Relaxed surfaces of Mg3CdSe4 (Pmn21)

Miller indices refer to the conventional cell with roughly a = 8.3 Å, b = 7.2 Å, c = 6.8 Å. A slab's termination, or an adsorbate's site, needn't be the most stable one. Unless it was free, the lattice is the bulk crystal's, which may come from another functional.

A (010) slab (4 Cd, 12 Mg and 16 Se atoms), relaxed in r2SCAN+rVV10:
32
Lattice="6.7988 0 0 0 8.3765 0 0 0 26.487" pbc="T T F"
Se 4.052 0 6.836
Se 4.157 4.188 6.88
Mg 6.479 4.188 7.624
Cd 6.404 0 7.705
Mg 3.489 2.102 8.147
Mg 3.489 6.275 8.147
Se 0.903 2.138 8.424
Se 0.903 6.239 8.424
Se 4.323 2.049 10.635
Se 4.323 6.327 10.635
Mg 0.076 2.101 10.868
Mg 0.076 6.275 10.868
Mg 3.498 0 11.917
Cd 3.496 4.188 11.937
Se 0.933 0 12.029
Se 0.845 4.188 12.114
Se 4.245 0 14.373
Se 4.333 4.188 14.458
Cd 0.097 0 14.55
Mg 0.098 4.188 14.57
Mg 3.476 2.087 15.619
Mg 3.476 6.289 15.619
Se 0.923 2.139 15.852
Se 0.923 6.237 15.852
Se 4.302 2.05 18.063
Se 4.302 6.326 18.063
Mg 0.089 2.086 18.34
Mg 0.089 6.29 18.34
Cd 3.004 4.188 18.782
Mg 3.08 0 18.863
Se 0.758 0 19.607
Se 0.653 4.188 19.651

A (010) slab (4 Cd, 12 Mg and 16 Se atoms), relaxed in r2SCAN+rVV10:
32
Lattice="6.7988 0 0 0 8.3765 0 0 0 26.5189" pbc="T T F"
Se 4.161 2.046 6.825
Se 4.161 6.331 6.825
Mg 6.471 2.093 7.627
Mg 6.471 6.283 7.627
Mg 3.485 0 8.161
Cd 3.53 4.188 8.17
Se 0.886 0 8.33
Se 0.823 4.188 8.418
Se 4.205 0 10.677
Se 4.306 4.188 10.762
Cd 0.047 0 10.875
Mg 0.062 4.188 10.881
Mg 3.488 2.092 11.965
Mg 3.488 6.284 11.965
Se 0.928 2.141 12.126
Se 0.928 6.236 12.126
Se 4.327 2.048 14.393
Se 4.327 6.329 14.393
Mg 0.088 2.096 14.554
Mg 0.088 6.281 14.554
Mg 3.462 0 15.638
Cd 3.446 4.188 15.643
Se 0.906 0 15.757
Se 0.806 4.188 15.842
Se 4.223 0 18.101
Se 4.285 4.188 18.189
Cd 0.131 0 18.349
Mg 0.086 4.188 18.358
Mg 3.072 2.095 18.892
Mg 3.072 6.281 18.892
Se 0.761 2.143 19.694
Se 0.761 6.234 19.694

A (120) slab (8 Cd, 24 Mg and 32 Se atoms), relaxed in r2SCAN+rVV10:
64
Lattice="6.7988 0 0 0 18.2551 0 0 0 27.1138" pbc="T T F"
Se 4.19 1.31 6.916
Se 0.809 3.994 7.239
Mg 6.537 1.774 7.534
Mg 3.167 3.409 7.742
Se 4.215 8.496 7.686
Se 0.729 11.253 8.056
Mg 6.557 8.982 8.364
Se 4.12 15.69 8.513
Cd 3.142 10.625 8.625
Mg 3.513 18.123 8.899
Se 0.918 0.103 9.054
Cd 6.488 16.074 9.292
Mg 0.086 4.841 9.512
Se 4.302 4.783 9.548
Mg 3.477 7.203 9.739
Se 0.897 7.254 9.837
Mg 0.067 12.041 10.368
Se 4.297 12.02 10.525
Mg 3.474 14.46 10.62
Se 0.916 14.411 10.859
Se 4.316 0.84 11.21
Mg 0.082 1.01 11.325
Cd 3.475 3.322 11.598
Se 0.82 3.44 11.578
Se 4.216 8.149 12.036
Cd 0.069 8.166 12.193
Se 0.914 10.665 12.388
Mg 3.479 10.573 12.474
Se 4.323 15.374 12.894
Mg 0.079 15.362 13.088
Se 0.926 17.782 13.228
Mg 3.496 17.762 13.243
Mg 0.096 4.337 13.871
Se 4.326 4.316 13.886
Mg 3.478 6.736 14.025
Se 0.923 6.725 14.22
Mg 0.08 11.526 14.64
Se 4.314 11.434 14.726
Cd 3.468 13.932 14.921
Se 0.816 13.949 15.078
Se 4.219 0.404 15.536
Cd 0.076 0.522 15.516
Mg 3.481 2.834 15.789
Se 0.917 3.004 15.903
Se 4.316 7.688 16.255
Mg 0.074 7.639 16.494
Se 0.898 10.079 16.589
Mg 3.467 10.058 16.746
Se 4.297 14.845 17.277
Mg 0.077 14.896 17.374
Se 0.903 17.316 17.566
Mg 3.486 17.258 17.602
Cd 3.088 6.025 17.822
Se 4.318 3.74 18.06
Mg 0.114 3.976 18.215
Cd 6.541 11.474 18.489
Se 0.72 6.408 18.601
Mg 3.157 13.117 18.75
Se 4.128 10.845 19.058
Mg 6.566 0.435 19.372
Se 0.816 13.603 19.428
Mg 3.137 2.07 19.58
Se 4.208 18.105 19.875
Se 0.791 2.534 20.198

A (110) slab (4 Cd, 12 Mg and 16 Se atoms), relaxed in r2SCAN+rVV10:
32
Lattice="6.7988 0 0 0 11.0793 0 0 0 24.4296" pbc="T T F"
Se 0.724 2.477 6.909
Se 4.223 10.813 7.473
Cd 3.108 2.023 7.668
Mg 6.569 0.419 7.918
Se 0.825 6.443 8.285
Mg 0.13 4.069 8.806
Mg 3.167 6.15 8.944
Se 4.332 3.921 9.039
Mg 3.49 10.247 9.835
Se 0.91 10.257 9.813
Mg 0.103 7.838 10.256
Se 4.325 7.879 10.348
Se 0.935 3.265 11.169
Mg 3.503 3.144 11.364
Cd 0.078 0.811 11.707
Se 4.221 0.725 11.767
Cd 3.477 7.101 12.723
Se 0.821 7.187 12.662
Mg 0.104 4.769 13.066
Se 4.335 4.647 13.261
Se 0.925 0.034 14.082
Mg 3.502 0.074 14.173
Mg 0.091 8.745 14.594
Se 4.309 8.735 14.617
Se 0.933 3.992 15.391
Mg 6.566 1.763 15.486
Mg 3.529 3.844 15.623
Se 4.224 1.469 16.145
Mg 3.17 7.494 16.512
Cd 6.507 5.89 16.761
Se 0.824 8.179 16.956
Se 4.124 5.435 17.521

A (100) slab (4 Cd, 12 Mg and 16 Se atoms), relaxed in r2SCAN+rVV10 with the first 16 atoms held:
32
Lattice="6.7988 0 0 0 7.2516 0 0 0 29.0877" pbc="T T F"
Se 4.157 1.198 11.378
Cd 6.786 1.207 11.378
Se 0.855 5.98 11.378
Mg 3.397 6.031 11.378
Se 4.258 4.808 13.423
Se 0.859 2.444 13.521
Mg 3.401 2.421 13.471
Mg 0.001 4.83 13.474
Mg 6.796 1.22 15.566
Se 4.255 1.272 15.566
Cd 3.387 6.044 15.566
Se 0.758 6.054 15.566
Se 0.859 2.444 17.612
Mg 3.401 2.421 17.662
Mg 0.001 4.83 17.659
Se 4.258 4.808 17.71
Se 4.173 1.439 6.958
Se 0.683 5.895 6.968
Mg 6.525 0.871 7.519
Cd 3.101 6.453 7.57
Se 0.863 2.404 9.186
Mg 3.448 2.42 9.187
Mg 0.042 4.842 9.187
Se 4.264 4.848 9.293
Se 4.177 1.228 19.789
Se 0.866 5.95 19.792
Cd 0.061 1.237 19.868
Mg 3.454 6.015 19.868
Mg 3.139 2.76 21.524
Mg 6.548 4.466 21.52
Se 4.177 4.955 22.056
Se 0.778 2.286 22.155

A (120) slab (8 Cd, 24 Mg and 32 Se atoms), relaxed in r2SCAN+rVV10:
64
Lattice="6.7988 0 0 0 18.2551 0 0 0 27.1545" pbc="T T F"
Se 4.101 15.726 6.903
Se 0.816 0.281 7.238
Cd 6.481 16.274 7.613
Se 4.214 4.75 7.661
Mg 3.143 17.845 7.77
Se 0.813 7.376 7.974
Mg 6.564 5.153 8.373
Mg 3.169 6.828 8.559
Se 4.212 11.873 8.567
Mg 3.51 14.281 8.924
Se 0.908 14.447 9.085
Mg 6.552 12.211 9.221
Mg 0.083 1.032 9.549
Se 4.304 0.889 9.617
Cd 3.486 3.41 9.779
Se 0.814 3.457 9.944
Cd 0.076 8.164 10.353
Se 4.202 8.131 10.47
Mg 3.483 10.614 10.623
Se 0.91 10.644 10.807
Se 4.311 15.357 11.189
Mg 0.082 15.415 11.334
Se 0.914 17.824 11.529
Mg 3.485 17.75 11.606
Mg 0.069 4.33 12.24
Se 4.304 4.323 12.157
Se 0.905 6.735 12.452
Mg 3.47 6.724 12.489
Se 4.314 11.447 12.932
Mg 0.072 11.528 13.067
Cd 3.495 13.934 13.268
Se 0.835 13.97 13.301
Se 4.234 0.442 13.853
Cd 0.095 0.477 13.887
Mg 3.471 2.884 14.087
Se 0.914 2.965 14.223
Mg 0.071 7.688 14.666
Se 4.304 7.677 14.703
Mg 3.469 10.081 14.915
Se 0.905 10.088 14.998
Mg 0.085 14.917 15.548
Se 4.314 14.842 15.626
Mg 3.482 17.251 15.821
Se 0.912 17.31 15.966
Se 4.31 3.767 16.347
Mg 0.084 3.797 16.531
Se 0.803 6.28 16.685
Cd 3.475 6.248 16.801
Se 4.213 10.954 17.21
Cd 0.087 11.001 17.376
Se 0.905 13.522 17.537
Mg 3.482 13.379 17.605
Mg 3.152 2.201 17.934
Se 4.307 18.219 18.07
Mg 0.111 0.131 18.23
Se 0.812 2.539 18.587
Mg 6.569 7.583 18.596
Mg 3.164 9.259 18.781
Se 4.212 7.035 19.181
Mg 6.542 14.821 19.384
Se 0.815 9.661 19.494
Cd 3.081 16.393 19.542
Se 4.215 14.131 19.917
Se 0.702 16.941 20.251

A (110) slab (4 Cd, 12 Mg and 16 Se atoms), relaxed in r2SCAN+rVV10:
32
Lattice="6.7988 0 0 0 11.0793 0 0 0 24.5266" pbc="T T F"
Se 0.808 10.323 6.893
Se 4.214 7.728 7.441
Mg 3.141 9.962 7.643
Mg 6.57 8.333 7.954
Se 0.826 3.342 8.269
Cd 0.158 0.887 8.838
Se 4.245 0.702 9.042
Mg 3.152 2.975 8.979
Se 0.819 7.14 9.929
Cd 3.496 7.128 9.879
Mg 0.095 4.683 10.283
Se 4.321 4.661 10.426
Se 0.917 0.009 11.292
Mg 3.491 11.052 11.417
Mg 0.083 8.712 11.795
Se 4.314 8.684 11.893
Se 0.915 3.975 12.633
Mg 3.482 3.947 12.731
Mg 0.091 1.607 13.109
Se 4.317 1.571 13.235
Se 0.921 7.998 14.101
Mg 3.494 7.976 14.244
Cd 0.096 5.531 14.648
Se 4.218 5.52 14.597
Se 0.846 0.878 15.485
Mg 6.551 9.684 15.548
Cd 3.557 0.693 15.688
Se 4.226 9.317 16.258
Mg 3.171 4.326 16.573
Mg 6.54 2.697 16.883
Se 0.815 4.932 17.086
Se 4.208 2.336 17.634

A (100) slab (4 Cd, 12 Mg and 16 Se atoms), relaxed in r2SCAN+rVV10:
32
Lattice="6.7988 0 0 0 7.2516 0 0 0 31.2308" pbc="T T F"
Se 0.682 1.902 6.584
Cd 6.27 0.573 8.27
Mg 1.621 2.904 8.572
Se 0.769 5.466 8.993
Se 3.923 1.405 9.24
Mg 2.881 6.481 9.793
Se 0.841 2.277 11.175
Mg 6.778 4.705 11.279
Se 4.203 4.903 11.327
Mg 3.409 2.462 11.501
Mg 0.058 1.183 13.349
Se 0.775 5.983 13.388
Se 4.301 1.292 13.575
Cd 3.427 6.039 13.592
Se 0.893 2.404 15.46
Mg 0.044 4.816 15.541
Mg 3.444 2.436 15.69
Se 4.292 4.848 15.771
Cd 0.027 1.213 17.639
Se 0.902 5.959 17.656
Se 4.175 1.269 17.843
Mg 3.457 6.068 17.881
Mg 0.01 4.789 19.73
Se 0.804 2.349 19.904
Mg 3.379 2.547 19.951
Se 4.24 4.974 20.055
Mg 6.28 0.771 21.437
Se 0.524 5.846 21.991
Se 4.169 1.786 22.238
Mg 5.02 4.347 22.659
Cd 2.871 6.678 22.961
Se 4.082 5.35 24.646

A (010) slab (6 Cd, 18 Mg and 24 Se atoms), relaxed in r2SCAN+rVV10 with the first 16 atoms held:
48
Lattice="6.7988 0 0 0 8.3765 0 0 0 33.7387" pbc="T T F"
Se 4.157 0 14.442
Cd 6.786 0 14.451
Se 4.255 4.188 14.515
Mg 6.796 4.188 14.464
Se 0.859 2.143 15.687
Mg 3.401 2.093 15.665
Se 0.859 6.233 15.687
Mg 3.401 6.284 15.665
Se 4.258 2.045 18.052
Mg 0.001 2.095 18.074
Mg 0.001 6.281 18.074
Se 4.258 6.331 18.052
Se 0.855 0 19.224
Mg 3.397 0 19.275
Se 0.758 4.188 19.297
Cd 3.387 4.188 19.288
Se 3.956 0 6.843
Se 4.067 4.188 6.893
Mg 6.406 4.188 7.575
Cd 6.325 0 7.657
Mg 3.413 2.1 8.166
Mg 3.413 6.276 8.166
Se 0.823 2.136 8.373
Se 0.823 6.24 8.373
Se 4.244 2.047 10.658
Se 4.244 6.33 10.658
Mg 0.001 2.099 10.814
Mg 0.001 6.277 10.814
Se 0.869 0 11.962
Mg 3.438 0 11.965
Se 0.781 4.188 12.038
Cd 3.442 4.188 11.982
Se 4.18 0 21.701
Cd 0.043 0 21.757
Mg 0.038 4.188 21.773
Se 4.268 4.188 21.776
Mg 3.401 2.089 22.925
Mg 3.401 6.288 22.925
Se 0.844 2.141 23.081
Se 0.844 6.235 23.081
Se 4.222 2.052 25.366
Se 4.222 6.324 25.366
Mg 0.013 2.088 25.572
Mg 0.013 6.289 25.572
Cd 2.926 4.188 26.081
Mg 3.007 0 26.164
Se 0.667 0 26.846
Se 0.557 4.188 26.896
